Relaxed structures from a DFT study of these cases:
- Mo(CO)6 adsorbed on a full inhibitor layer of benzenethiol (bound by PhSH → C6H5* + S* + ½ H2; 2.0 per nm²) on bare W(110)
- the reaction [S]* + Mo(CO)6 → [S]Mo(CO)5* + CO at a full inhibitor layer of benzenethiol (bound by PhSH → C6H5* + S* + ½ H2; 2.0 per nm²) on bare W(110)
- the reaction Mo(CO)6 → Mo(CO)5* + CO* at a full inhibitor layer of benzenethiol (bound by PhSH → C6H5* + S* + ½ H2; 2.0 per nm²) on bare W(110)
- Mo(CO)6 adsorbed on a full inhibitor layer of benzenethiol (bound by PhSH → C6H5* + S* + ½ H2; 2.0 per nm²), less one molecule per cell, on bare W(110)
- the reaction Mo(CO)6 → Mo(CO)5* + CO* at a full inhibitor layer of benzenethiol (bound by PhSH → C6H5* + S* + ½ H2; 2.0 per nm²), less one molecule per cell, on bare W(110)

They can include metastable forms and reference structures, such as a clean host or a free molecule. Learned potentials proposed many of the starting structures, and made any amorphous part.

A slab (C24H15MoO6S3W84), relaxed in r2SCAN+rVV10 with the first 42 atoms held:
133
Lattice="12.9382 0 0 -5.9863 11.47 0 0 0 27.5" pbc="T T F"
W 3.862 0.273 6
W 11.586 0.819 6
W 6.373 1.365 6
W 1.159 1.912 6
W 8.883 2.458 6
W 3.669 3.004 6
W -1.545 3.55 6
W 6.179 4.096 6
W 0.965 4.643 6
W 8.69 5.189 6
W 3.476 5.735 6
W -1.738 6.281 6
W 5.986 6.827 6
W 0.772 7.374 6
W 8.497 7.92 6
W 3.283 8.466 6
W -1.931 9.012 6
W 5.793 9.558 6
W 0.579 10.104 6
W -4.635 10.651 6
W 3.09 11.197 6
W 0 0 8.235
W 7.724 0.546 8.235
W 2.51 1.092 8.235
W 10.235 1.639 8.235
W 5.021 2.185 8.235
W -0.193 2.731 8.235
W 7.531 3.277 8.235
W 2.317 3.823 8.235
W 10.042 4.37 8.235
W 4.828 4.916 8.235
W -0.386 5.462 8.235
W 7.338 6.008 8.235
W 2.124 6.554 8.235
W -3.09 7.101 8.235
W 4.635 7.647 8.235
W -0.579 8.193 8.235
W 7.145 8.739 8.235
W 1.931 9.285 8.235
W -3.283 9.832 8.235
W 4.441 10.378 8.235
W -0.772 10.924 8.235
W 8.892 2.46 10.446
W 3.684 3.002 10.436
W -1.755 6.29 10.433
W 0.563 10.1 10.445
W -4.635 10.661 10.424
W 3.859 0.277 10.481
W 11.591 0.827 10.478
W 6.381 1.343 10.487
W 1.158 1.911 10.487
W -1.545 3.543 10.491
W 6.192 4.101 10.475
W 0.972 4.643 10.466
W 8.677 5.162 10.473
W 3.48 5.745 10.482
W 5.991 6.816 10.497
W 0.785 7.373 10.463
W 8.485 7.92 10.473
W 3.274 8.47 10.503
W -1.936 9.009 10.451
W 5.782 9.558 10.493
W 3.076 11.198 10.487
W 7.708 0.49 12.611
W 2.521 1.087 12.599
W 2.397 3.77 12.633
W -0.437 5.508 12.597
W 7.171 8.83 12.623
W -3.278 9.832 12.647
W -0.002 0.021 12.675
W 10.245 1.625 12.682
W 7.516 3.245 12.672
W 10.045 4.393 12.66
W 4.838 4.84 12.683
W 2.113 6.498 12.681
W -3.128 7.043 12.659
W 4.657 7.62 12.727
W -0.602 8.204 12.652
W 1.913 9.284 12.654
W 5.01 2.118 12.758
W -0.143 2.832 12.759
W 7.363 6.04 12.817
W 4.41 10.408 12.794
W -0.768 10.91 12.793
C 12.051 1.659 14.34
S 0.962 4.683 14.349
C -2.458 8.157 14.33
C 6.682 4.711 14.358
S 2.925 7.96 14.433
S 6.403 7.59 14.452
C 10.65 1.685 14.82
C 6.605 2.29 14.835
C 7.384 3.495 14.803
C 5.282 4.822 14.826
C -1.064 8.052 14.805
C -3.182 9.367 14.774
C -0.077 0.547 14.862
O 10.219 4.733 14.866
C -2.423 10.58 14.874
C 10.008 0.421 14.965
C 5.155 2.332 14.95
C 4.535 3.631 14.972
C -0.33 9.251 14.982
C -0.969 10.547 14.973
C 4.798 10.677 15.006
C 6.234 10.79 15.087
H 7.081 1.377 15.197
H -0.687 7.127 15.231
H 3.078 0.005 15.265
H 0.912 0.737 15.263
H 10.26 2.54 15.35
H 8.325 3.525 15.329
H 4.922 5.73 15.296
H -4.137 9.272 15.277
H 8.997 0.368 15.359
H 3.525 3.686 15.371
H 0.677 9.206 15.384
H 4.653 1.543 15.494
H 4.343 9.802 15.455
H 6.776 9.961 15.521
H -0.476 11.323 15.547
C 10.156 4.999 15.992
O 6.89 6.081 17.584
C 7.991 5.813 17.711
C -2.47 7.318 17.831
O -2.217 8.43 17.798
Mo 9.977 5.316 17.977
C 9.431 3.346 18.139
O 9.106 2.252 18.198
C -0.98 4.817 18.218
O 0.118 4.534 18.34
C 9.773 5.535 20.02
O 9.667 5.644 21.151

A slab (C24H15MoO6S3W84), relaxed in r2SCAN+rVV10 with the first 42 atoms held:
133
Lattice="12.9382 0 0 -5.9863 11.47 0 0 0 27.5" pbc="T T F"
W 3.862 0.273 6
W 11.586 0.819 6
W 6.373 1.365 6
W 1.159 1.912 6
W 8.883 2.458 6
W 3.669 3.004 6
W -1.545 3.55 6
W 6.179 4.096 6
W 0.965 4.643 6
W 8.69 5.189 6
W 3.476 5.735 6
W -1.738 6.281 6
W 5.986 6.827 6
W 0.772 7.374 6
W 8.497 7.92 6
W 3.283 8.466 6
W -1.931 9.012 6
W 5.793 9.558 6
W 0.579 10.104 6
W -4.635 10.651 6
W 3.09 11.197 6
W 0 0 8.235
W 7.724 0.546 8.235
W 2.51 1.092 8.235
W 10.235 1.639 8.235
W 5.021 2.185 8.235
W -0.193 2.731 8.235
W 7.531 3.277 8.235
W 2.317 3.823 8.235
W 10.042 4.37 8.235
W 4.828 4.916 8.235
W -0.386 5.462 8.235
W 7.338 6.008 8.235
W 2.124 6.554 8.235
W -3.09 7.101 8.235
W 4.635 7.647 8.235
W -0.579 8.193 8.235
W 7.145 8.739 8.235
W 1.931 9.285 8.235
W -3.283 9.832 8.235
W 4.441 10.378 8.235
W -0.772 10.924 8.235
W 8.883 2.446 10.432
W 3.685 3.002 10.434
W -1.752 6.295 10.437
W 0.565 10.101 10.443
W -4.635 10.66 10.425
W 3.858 0.279 10.482
W 11.591 0.827 10.475
W 6.379 1.342 10.486
W 1.16 1.913 10.487
W -1.545 3.548 10.49
W 6.191 4.102 10.472
W 0.972 4.645 10.471
W 8.68 5.165 10.477
W 3.481 5.747 10.483
W 5.995 6.818 10.497
W 0.783 7.369 10.469
W 8.491 7.919 10.481
W 3.276 8.471 10.504
W -1.938 9.008 10.455
W 5.783 9.559 10.493
W 3.076 11.195 10.487
W 7.71 0.492 12.614
W 2.523 1.091 12.597
W 2.398 3.772 12.633
W 10.032 4.383 12.606
W -0.473 5.512 12.632
W 7.174 8.834 12.624
W -3.275 9.831 12.648
W -0.009 0.027 12.674
W 10.241 1.632 12.662
W 7.517 3.245 12.656
W 4.844 4.839 12.679
W 2.108 6.499 12.679
W -3.118 7.02 12.7
W 4.661 7.624 12.722
W -0.603 8.213 12.651
W 1.914 9.289 12.653
W 5.013 2.124 12.764
W -0.142 2.847 12.76
W 7.373 6.048 12.828
W 4.414 10.414 12.805
W -0.763 10.915 12.79
C -0.877 1.683 14.336
S 0.981 4.7 14.347
C -2.452 8.168 14.344
C 6.691 4.727 14.352
S 2.929 7.966 14.429
S 6.402 7.594 14.452
C 10.665 1.761 14.813
C 6.656 2.316 14.841
C 7.418 3.531 14.799
C 5.291 4.826 14.822
C -1.054 8.065 14.807
C -3.169 9.382 14.785
C -0.097 0.55 14.855
C -2.41 10.593 14.883
C 9.986 0.522 14.973
C 5.203 2.34 14.954
C 4.56 3.626 14.975
C -0.316 9.265 14.964
C -0.956 10.562 14.968
C 4.737 10.75 15.013
C 6.175 10.813 15.083
H 7.135 1.406 15.205
H -0.676 7.141 15.232
H 3.092 0.021 15.268
H 0.894 0.712 15.262
H 10.303 2.662 15.292
H 8.378 3.601 15.292
H 4.923 5.732 15.288
H -4.139 9.302 15.26
H 8.973 0.496 15.366
H 3.55 3.665 15.373
H 0.693 9.222 15.362
H 4.713 1.544 15.498
H 4.255 9.895 15.474
H 6.691 9.965 15.511
H -0.459 11.332 15.546
O -2.599 5.035 15.929
C -2.835 5.708 16.823
O 7.408 8.604 17.479
C 8.236 7.895 17.819
O -1.168 9.085 17.948
C -1.881 8.218 18.152
Mo -3.211 6.706 18.579
C 8.341 5.249 18.989
O 7.558 4.444 19.194
C -1.705 5.592 19.42
O -0.867 4.982 19.899
C -3.554 7.539 20.422
O -3.737 7.981 21.458

A slab (C24H15MoO6S3W84), relaxed in r2SCAN+rVV10 with the first 42 atoms held:
133
Lattice="12.9382 0 0 -5.9863 11.47 0 0 0 27.5" pbc="T T F"
W 3.862 0.273 6
W 11.586 0.819 6
W 6.373 1.365 6
W 1.159 1.912 6
W 8.883 2.458 6
W 3.669 3.004 6
W -1.545 3.55 6
W 6.179 4.096 6
W 0.965 4.643 6
W 8.69 5.189 6
W 3.476 5.735 6
W -1.738 6.281 6
W 5.986 6.827 6
W 0.772 7.374 6
W 8.497 7.92 6
W 3.283 8.466 6
W -1.931 9.012 6
W 5.793 9.558 6
W 0.579 10.104 6
W -4.635 10.651 6
W 3.09 11.197 6
W 0 0 8.235
W 7.724 0.546 8.235
W 2.51 1.092 8.235
W 10.235 1.639 8.235
W 5.021 2.185 8.235
W -0.193 2.731 8.235
W 7.531 3.277 8.235
W 2.317 3.823 8.235
W 10.042 4.37 8.235
W 4.828 4.916 8.235
W -0.386 5.462 8.235
W 7.338 6.008 8.235
W 2.124 6.554 8.235
W -3.09 7.101 8.235
W 4.635 7.647 8.235
W -0.579 8.193 8.235
W 7.145 8.739 8.235
W 1.931 9.285 8.235
W -3.283 9.832 8.235
W 4.441 10.378 8.235
W -0.772 10.924 8.235
W 8.881 2.443 10.43
W -1.752 6.292 10.442
W 0.561 10.107 10.433
W -4.636 10.659 10.422
W 3.857 0.276 10.478
W 11.588 0.819 10.469
W 6.376 1.347 10.482
W 1.169 1.921 10.488
W 3.678 3.003 10.461
W -1.551 3.552 10.47
W 6.184 4.106 10.475
W 0.967 4.666 10.471
W 8.686 5.164 10.473
W 3.475 5.733 10.502
W 5.996 6.815 10.489
W 0.783 7.369 10.467
W 8.495 7.918 10.477
W 3.279 8.475 10.498
W -1.938 9.005 10.452
W 5.778 9.559 10.491
W 3.078 11.193 10.485
W 7.707 0.504 12.612
W 2.534 1.055 12.603
W 7.523 3.252 12.647
W 10.064 4.38 12.6
W -0.603 8.222 12.635
W 7.189 8.83 12.612
W 1.889 9.312 12.631
W 10.217 1.613 12.654
W 5.047 2.131 12.747
W -0.201 2.794 12.689
W 4.85 4.85 12.714
W -0.405 5.456 12.651
W 2.157 6.576 12.711
W -3.102 7.016 12.7
W 4.696 7.606 12.708
W -3.279 9.818 12.651
W 6.918 11.467 12.662
W 2.317 3.811 12.758
W 7.4 6.053 12.81
W -0.762 10.928 12.766
W 4.399 10.394 12.861
C 12.049 1.701 14.329
C 2.248 2.548 14.302
C 6.747 4.739 14.329
C -2.424 8.18 14.326
S 6.445 7.597 14.445
S 3.041 8.16 14.4
S 1.121 5.221 14.473
C -0.148 0.523 14.81
C 10.663 1.833 14.813
C 6.677 2.339 14.839
C 7.469 3.532 14.781
C -1.027 8.101 14.788
C -3.155 9.371 14.802
C 5.387 4.872 14.877
C 9.942 0.628 15.01
C 5.229 2.408 14.972
C -0.306 9.305 14.953
C -2.421 10.578 14.956
C -0.973 10.582 14.97
C 4.656 3.713 15.123
C 4.639 10.825 15.066
C 6.073 10.821 15.07
H 7.134 1.413 15.19
H -0.64 7.181 15.205
H 0.828 0.645 15.257
H 10.322 2.762 15.253
H 8.41 3.614 15.311
H 5.054 5.8 15.324
H -4.129 9.265 15.262
H 0.707 9.278 15.336
H 8.938 0.65 15.42
O 2.238 2.083 15.402
H -2.917 11.456 15.357
H 4.715 1.602 15.478
H 6.568 9.958 15.495
H -0.472 11.375 15.511
H 3.699 3.796 15.611
H 4.142 10.024 15.597
O -2.499 5.182 16.397
C -1.37 5.193 16.595
Mo 0.623 5.074 17.05
C 0.335 3.047 17.235
C 0.89 7.081 17.281
O 0.113 1.965 17.534
C 2.571 4.847 17.637
O 1.048 8.18 17.57
O 3.627 4.733 18.064
C 0.131 5.116 18.953
O -0.161 5.152 20.065

A slab (C24H15MoO6S3W84), relaxed in r2SCAN+rVV10 with the first 42 atoms held:
133
Lattice="12.9382 0 0 -5.9863 11.47 0 0 0 27.5" pbc="T T F"
W 3.862 0.273 6
W 11.586 0.819 6
W 6.373 1.365 6
W 1.159 1.912 6
W 8.883 2.458 6
W 3.669 3.004 6
W -1.545 3.55 6
W 6.179 4.096 6
W 0.965 4.643 6
W 8.69 5.189 6
W 3.476 5.735 6
W -1.738 6.281 6
W 5.986 6.827 6
W 0.772 7.374 6
W 8.497 7.92 6
W 3.283 8.466 6
W -1.931 9.012 6
W 5.793 9.558 6
W 0.579 10.104 6
W -4.635 10.651 6
W 3.09 11.197 6
W 0 0 8.235
W 7.724 0.546 8.235
W 2.51 1.092 8.235
W 10.235 1.639 8.235
W 5.021 2.185 8.235
W -0.193 2.731 8.235
W 7.531 3.277 8.235
W 2.317 3.823 8.235
W 10.042 4.37 8.235
W 4.828 4.916 8.235
W -0.386 5.462 8.235
W 7.338 6.008 8.235
W 2.124 6.554 8.235
W -3.09 7.101 8.235
W 4.635 7.647 8.235
W -0.579 8.193 8.235
W 7.145 8.739 8.235
W 1.931 9.285 8.235
W -3.283 9.832 8.235
W 4.441 10.378 8.235
W -0.772 10.924 8.235
W 8.881 2.447 10.429
W 3.681 2.987 10.448
W -1.757 6.296 10.433
W 0.572 10.098 10.444
W -4.623 10.679 10.438
W 3.883 0.266 10.457
W 11.592 0.826 10.478
W 6.381 1.344 10.484
W 1.136 1.922 10.472
W -1.549 3.549 10.486
W 6.187 4.099 10.471
W 0.968 4.647 10.466
W 8.679 5.167 10.472
W 3.48 5.741 10.482
W 5.995 6.821 10.492
W 0.784 7.366 10.466
W 8.492 7.929 10.475
W 3.277 8.463 10.505
W -1.942 9.011 10.461
W 5.785 9.564 10.492
W 3.076 11.193 10.486
W 7.706 0.488 12.613
W 2.491 1.101 12.645
W 7.52 3.253 12.65
W 2.358 3.809 12.634
W 10.039 4.383 12.608
W -0.46 5.486 12.624
W -0.594 8.21 12.638
W 7.183 8.845 12.614
W 12.9 0.024 12.716
W 10.226 1.635 12.653
W 4.834 4.838 12.677
W 2.105 6.49 12.697
W -3.11 7.02 12.693
W 4.663 7.618 12.72
W 1.912 9.28 12.656
W -3.28 9.829 12.685
W 5.034 2.119 12.777
W -0.17 2.83 12.761
W 7.384 6.062 12.799
W 4.4 10.402 12.805
W -0.745 10.909 12.761
C 12.016 1.642 14.343
C 6.722 4.759 14.324
C -2.424 8.147 14.324
S 0.969 4.748 14.409
S 6.423 7.607 14.437
S 2.941 7.962 14.423
C 2.386 1.78 14.487
C 10.623 1.805 14.811
C 7.456 3.573 14.79
C 5.338 4.878 14.814
C -1.02 8.049 14.781
C 12.699 0.447 14.876
C 6.682 2.372 14.877
C -3.15 9.311 14.862
C -0.3 9.256 14.944
C 9.861 0.618 14.958
C 5.236 2.408 14.974
C 4.602 3.696 14.996
C -0.991 10.522 14.997
C 4.522 10.794 15.025
C -2.425 10.488 15.112
C 5.945 10.769 15.118
H -0.647 7.127 15.211
H 8.85 0.661 15.347
H 7.145 1.462 15.252
H 10.3 2.734 15.264
H 8.403 3.672 15.306
H 4.986 5.79 15.282
H -4.143 9.186 15.277
H 0.716 9.233 15.321
H 0.725 0.52 15.35
H 3.609 3.76 15.413
H 4.738 1.611 15.509
H 3.971 9.987 15.491
H -0.467 11.326 15.501
O 2.305 2.006 15.64
H 6.412 9.899 15.56
H -2.915 11.323 15.588
O -2.627 5.183 16.323
C -1.503 5.11 16.544
Mo 0.463 4.838 17.022
C 0.903 6.824 17.184
C 0.038 2.85 17.279
O 1.144 7.914 17.447
O -0.216 1.783 17.604
C 2.382 4.416 17.612
O 3.418 4.168 18.03
C -0.024 5.003 18.916
O -0.318 5.11 20.023

A slab (C24H15MoO6S3W84), relaxed in r2SCAN+rVV10 with the first 42 atoms held:
133
Lattice="12.9382 0 0 -5.9863 11.47 0 0 0 27.5" pbc="T T F"
W 3.862 0.273 6
W 11.586 0.819 6
W 6.373 1.365 6
W 1.159 1.912 6
W 8.883 2.458 6
W 3.669 3.004 6
W -1.545 3.55 6
W 6.179 4.096 6
W 0.965 4.643 6
W 8.69 5.189 6
W 3.476 5.735 6
W -1.738 6.281 6
W 5.986 6.827 6
W 0.772 7.374 6
W 8.497 7.92 6
W 3.283 8.466 6
W -1.931 9.012 6
W 5.793 9.558 6
W 0.579 10.104 6
W -4.635 10.651 6
W 3.09 11.197 6
W 0 0 8.235
W 7.724 0.546 8.235
W 2.51 1.092 8.235
W 10.235 1.639 8.235
W 5.021 2.185 8.235
W -0.193 2.731 8.235
W 7.531 3.277 8.235
W 2.317 3.823 8.235
W 10.042 4.37 8.235
W 4.828 4.916 8.235
W -0.386 5.462 8.235
W 7.338 6.008 8.235
W 2.124 6.554 8.235
W -3.09 7.101 8.235
W 4.635 7.647 8.235
W -0.579 8.193 8.235
W 7.145 8.739 8.235
W 1.931 9.285 8.235
W -3.283 9.832 8.235
W 4.441 10.378 8.235
W -0.772 10.924 8.235
W 8.883 2.443 10.426
W 3.682 3.004 10.431
W -1.747 6.302 10.441
W 0.562 10.101 10.441
W -4.638 10.656 10.424
W 3.855 0.279 10.48
W 11.588 0.825 10.469
W 6.379 1.344 10.478
W 1.157 1.917 10.485
W -1.544 3.54 10.485
W 6.191 4.103 10.467
W 0.971 4.65 10.468
W 8.685 5.172 10.486
W 3.481 5.751 10.483
W 5.998 6.819 10.503
W 0.783 7.374 10.466
W 8.493 7.929 10.491
W 3.279 8.471 10.507
W -1.941 9.001 10.467
W 5.785 9.552 10.502
W 3.078 11.193 10.484
W 7.713 0.493 12.606
W 2.516 1.097 12.591
W 7.508 3.237 12.645
W 2.396 3.771 12.631
W 10.041 4.318 12.594
W -0.442 5.527 12.607
W 7.182 8.834 12.65
W 1.907 9.29 12.646
W -0.009 0.024 12.653
W 10.245 1.623 12.673
W 4.998 2.118 12.745
W 4.84 4.837 12.676
W 2.11 6.511 12.685
W 4.68 7.609 12.744
W -0.61 8.221 12.675
W -3.266 9.833 12.663
W -0.142 2.858 12.752
W -3.142 6.991 12.819
W 4.413 10.408 12.806
W -0.754 10.938 12.767
W 7.338 6.044 12.853
C -0.876 1.7 14.328
S 0.991 4.717 14.34
C 6.627 4.698 14.331
C -2.413 8.321 14.303
C 9.589 5.823 14.413
S 2.939 8.006 14.416
S 6.398 7.587 14.521
C -0.07 0.567 14.808
C 10.676 1.756 14.827
C 6.615 2.296 14.823
C 7.369 3.507 14.769
C 5.233 4.798 14.815
C -1.055 8.142 14.846
C -3.148 9.505 14.786
C 5.164 2.316 14.939
C -2.363 10.698 14.873
C 10.02 0.51 15.013
C 4.513 3.596 14.967
C -0.304 9.315 15.04
C -0.914 10.618 14.968
C 4.774 10.744 15.003
C 6.217 10.811 14.989
H 3.157 0.139 15.248
H 0.905 0.741 15.249
H 7.106 1.393 15.19
H 10.298 2.658 15.295
H 8.305 3.597 15.303
H 4.849 5.703 15.269
H -0.752 7.207 15.304
H -4.081 9.409 15.328
H 9.015 0.475 15.423
H 3.502 3.626 15.366
H 6.754 9.963 15.387
H 4.678 1.524 15.489
O 9.634 5.262 15.452
H 0.696 9.257 15.456
H 4.324 9.883 15.487
H -0.388 11.406 15.491
Mo 6.562 7.437 17.236
C 6.791 5.402 17.337
C 8.606 7.613 17.26
C 4.542 7.166 17.441
O -3.201 7.686 17.414
O 6.905 4.298 17.616
O 3.438 6.975 17.679
C 6.339 9.416 17.662
O 6.22 10.474 18.092
C 6.672 7.305 19.183
O 6.73 7.223 20.329

A slab (C23H15MoO5S3W84), relaxed in r2SCAN+rVV10 with the first 42 atoms held:
131
Lattice="12.9382 0 0 -5.9863 11.47 0 0 0 27.5" pbc="T T F"
W 3.862 0.273 6
W 11.586 0.819 6
W 6.373 1.365 6
W 1.159 1.912 6
W 8.883 2.458 6
W 3.669 3.004 6
W -1.545 3.55 6
W 6.179 4.096 6
W 0.965 4.643 6
W 8.69 5.189 6
W 3.476 5.735 6
W -1.738 6.281 6
W 5.986 6.827 6
W 0.772 7.374 6
W 8.497 7.92 6
W 3.283 8.466 6
W -1.931 9.012 6
W 5.793 9.558 6
W 0.579 10.104 6
W -4.635 10.651 6
W 3.09 11.197 6
W 0 0 8.235
W 7.724 0.546 8.235
W 2.51 1.092 8.235
W 10.235 1.639 8.235
W 5.021 2.185 8.235
W -0.193 2.731 8.235
W 7.531 3.277 8.235
W 2.317 3.823 8.235
W 10.042 4.37 8.235
W 4.828 4.916 8.235
W -0.386 5.462 8.235
W 7.338 6.008 8.235
W 2.124 6.554 8.235
W -3.09 7.101 8.235
W 4.635 7.647 8.235
W -0.579 8.193 8.235
W 7.145 8.739 8.235
W 1.931 9.285 8.235
W -3.283 9.832 8.235
W 4.441 10.378 8.235
W -0.772 10.924 8.235
W 8.882 2.446 10.431
W 3.684 3.001 10.431
W -1.752 6.294 10.438
W 0.567 10.101 10.444
W -4.638 10.658 10.424
W 3.859 0.279 10.48
W 11.59 0.827 10.472
W 6.38 1.34 10.485
W 1.16 1.913 10.485
W -1.545 3.549 10.488
W 6.192 4.101 10.466
W 0.972 4.646 10.47
W 8.681 5.165 10.475
W 3.481 5.752 10.481
W 5.995 6.82 10.501
W 0.784 7.369 10.472
W 8.49 7.919 10.483
W 3.279 8.473 10.509
W -1.937 9.008 10.454
W 5.785 9.556 10.498
W 3.077 11.194 10.487
W 7.711 0.492 12.614
W 2.52 1.091 12.595
W 2.398 3.77 12.629
W 10.026 4.383 12.607
W -0.48 5.514 12.639
W 7.177 8.835 12.641
W -3.274 9.832 12.64
W -0.015 0.028 12.671
W 10.237 1.641 12.656
W 7.51 3.25 12.656
W 4.841 4.837 12.657
W 2.108 6.497 12.678
W -3.118 7.015 12.702
W -0.603 8.215 12.652
W 1.919 9.287 12.658
W 5.009 2.117 12.758
W -0.141 2.851 12.756
W 7.368 6.056 12.828
W 4.673 7.629 12.75
W 4.417 10.418 12.807
W -0.76 10.916 12.786
C -0.882 1.7 14.333
S 0.987 4.706 14.34
C 6.655 4.725 14.325
C -2.446 8.177 14.323
S 2.925 7.959 14.434
S 6.443 7.583 14.51
C -0.118 0.55 14.838
C 10.665 1.802 14.814
C 7.391 3.546 14.799
C 5.248 4.823 14.779
C -1.06 8.063 14.816
C -3.168 9.384 14.766
C 6.638 2.329 14.861
C 4.527 3.619 14.941
C -2.414 10.591 14.889
C 9.964 0.58 14.986
C 5.185 2.342 14.952
C -0.326 9.257 14.997
C -0.962 10.553 14.975
C 4.686 10.792 15.006
C 6.125 10.82 15.04
H 7.118 1.427 15.237
H 4.863 5.727 15.236
H -4.137 9.289 15.236
H 3.085 0.014 15.28
H 0.86 0.694 15.281
H 10.316 2.718 15.278
H 8.341 3.64 15.312
H 3.516 3.654 15.337
H -0.708 7.135 15.252
H 8.954 0.573 15.385
H 0.68 9.213 15.401
H 4.695 1.549 15.499
H 4.191 9.95 15.476
H 6.625 9.957 15.455
H -0.46 11.336 15.531
O 9.672 5.878 16.568
C 8.705 6.467 16.733
Mo 6.918 7.39 17.159
C 7.797 9.213 17.398
C 6.162 5.511 17.45
C 5.092 8.208 17.581
O -4.642 10.198 17.719
O 5.817 4.477 17.806
O 4.079 8.659 17.867
C 7.298 7.262 19.077
O 7.527 7.193 20.203

A slab (C18H10MoO6S2W84), relaxed in r2SCAN+rVV10 with the first 42 atoms held:
121
Lattice="12.9382 0 0 -5.9863 11.47 0 0 0 27.5" pbc="T T F"
W 3.862 0.273 6
W 11.586 0.819 6
W 6.373 1.365 6
W 1.159 1.912 6
W 8.883 2.458 6
W 3.669 3.004 6
W -1.545 3.55 6
W 6.179 4.096 6
W 0.965 4.643 6
W 8.69 5.189 6
W 3.476 5.735 6
W -1.738 6.281 6
W 5.986 6.827 6
W 0.772 7.374 6
W 8.497 7.92 6
W 3.283 8.466 6
W -1.931 9.012 6
W 5.793 9.558 6
W 0.579 10.104 6
W -4.635 10.651 6
W 3.09 11.197 6
W 0 0 8.235
W 7.724 0.546 8.235
W 2.51 1.092 8.235
W 10.235 1.639 8.235
W 5.021 2.185 8.235
W -0.193 2.731 8.235
W 7.531 3.277 8.235
W 2.317 3.823 8.235
W 10.042 4.37 8.235
W 4.828 4.916 8.235
W -0.386 5.462 8.235
W 7.338 6.008 8.235
W 2.124 6.554 8.235
W -3.09 7.101 8.235
W 4.635 7.647 8.235
W -0.579 8.193 8.235
W 7.145 8.739 8.235
W 1.931 9.285 8.235
W -3.283 9.832 8.235
W 4.441 10.378 8.235
W -0.772 10.924 8.235
W 8.873 2.461 10.445
W 3.696 3.003 10.449
W 8.702 5.173 10.444
W -1.748 6.301 10.442
W -4.647 10.645 10.444
W 3.849 0.264 10.474
W 11.592 0.83 10.48
W 6.375 1.348 10.488
W 1.162 1.913 10.51
W -1.533 3.543 10.486
W 6.184 4.109 10.476
W 0.971 4.642 10.477
W 3.48 5.735 10.5
W 5.983 6.83 10.472
W 0.779 7.358 10.461
W 8.485 7.927 10.492
W 3.265 8.485 10.464
W -1.937 9.009 10.467
W 5.793 9.557 10.497
W 0.572 10.093 10.466
W 3.088 11.213 10.465
W 7.733 0.51 12.595
W 2.541 1.102 12.615
W 5.011 2.215 12.598
W 10.054 4.382 12.593
W -0.454 5.49 12.633
W 7.395 5.981 12.641
W 1.913 9.272 12.605
W 10.256 1.641 12.674
W 7.548 3.272 12.659
W 2.426 3.797 12.672
W 4.847 4.916 12.682
W 2.109 6.545 12.662
W -3.118 7.031 12.714
W 4.548 7.657 12.655
W -0.596 8.223 12.673
W 7.12 8.725 12.669
W -3.303 9.829 12.658
W 6.934 11.458 12.683
W -0.124 2.808 12.798
W 4.394 10.36 12.777
W -0.757 10.959 12.799
C -2.44 8.215 14.343
C 12.063 1.587 14.361
S 1.014 4.737 14.368
S 6.01 6.874 14.379
C -0.165 0.382 14.84
C 10.66 1.704 14.817
C -1.043 8.142 14.82
C -3.184 9.416 14.794
C 9.905 0.495 14.909
O 7.557 3.124 14.899
C -2.447 10.64 14.904
C -0.321 9.359 14.969
C -0.997 10.638 14.98
C 4.583 10.675 14.977
C 6.027 10.658 14.989
H 3.045 0.063 15.286
H 0.806 0.47 15.311
H 8.876 0.527 15.268
H 10.318 2.611 15.303
H -0.659 7.231 15.262
H -4.134 9.309 15.306
H 0.696 9.332 15.353
H 6.502 9.763 15.384
H 4.06 9.853 15.453
H -0.514 11.468 15.484
C 7.404 2.861 16.015
O 3.973 1.94 17.194
O 1.661 10.76 17.416
C 5.066 2.108 17.472
C 7.423 0.396 17.596
Mo 7.054 2.382 17.948
C 9.054 2.619 18.374
C 6.719 4.379 18.351
O 10.167 2.736 18.59
O 6.544 5.482 18.578
C 6.66 1.934 19.926
O 6.444 1.693 21.02
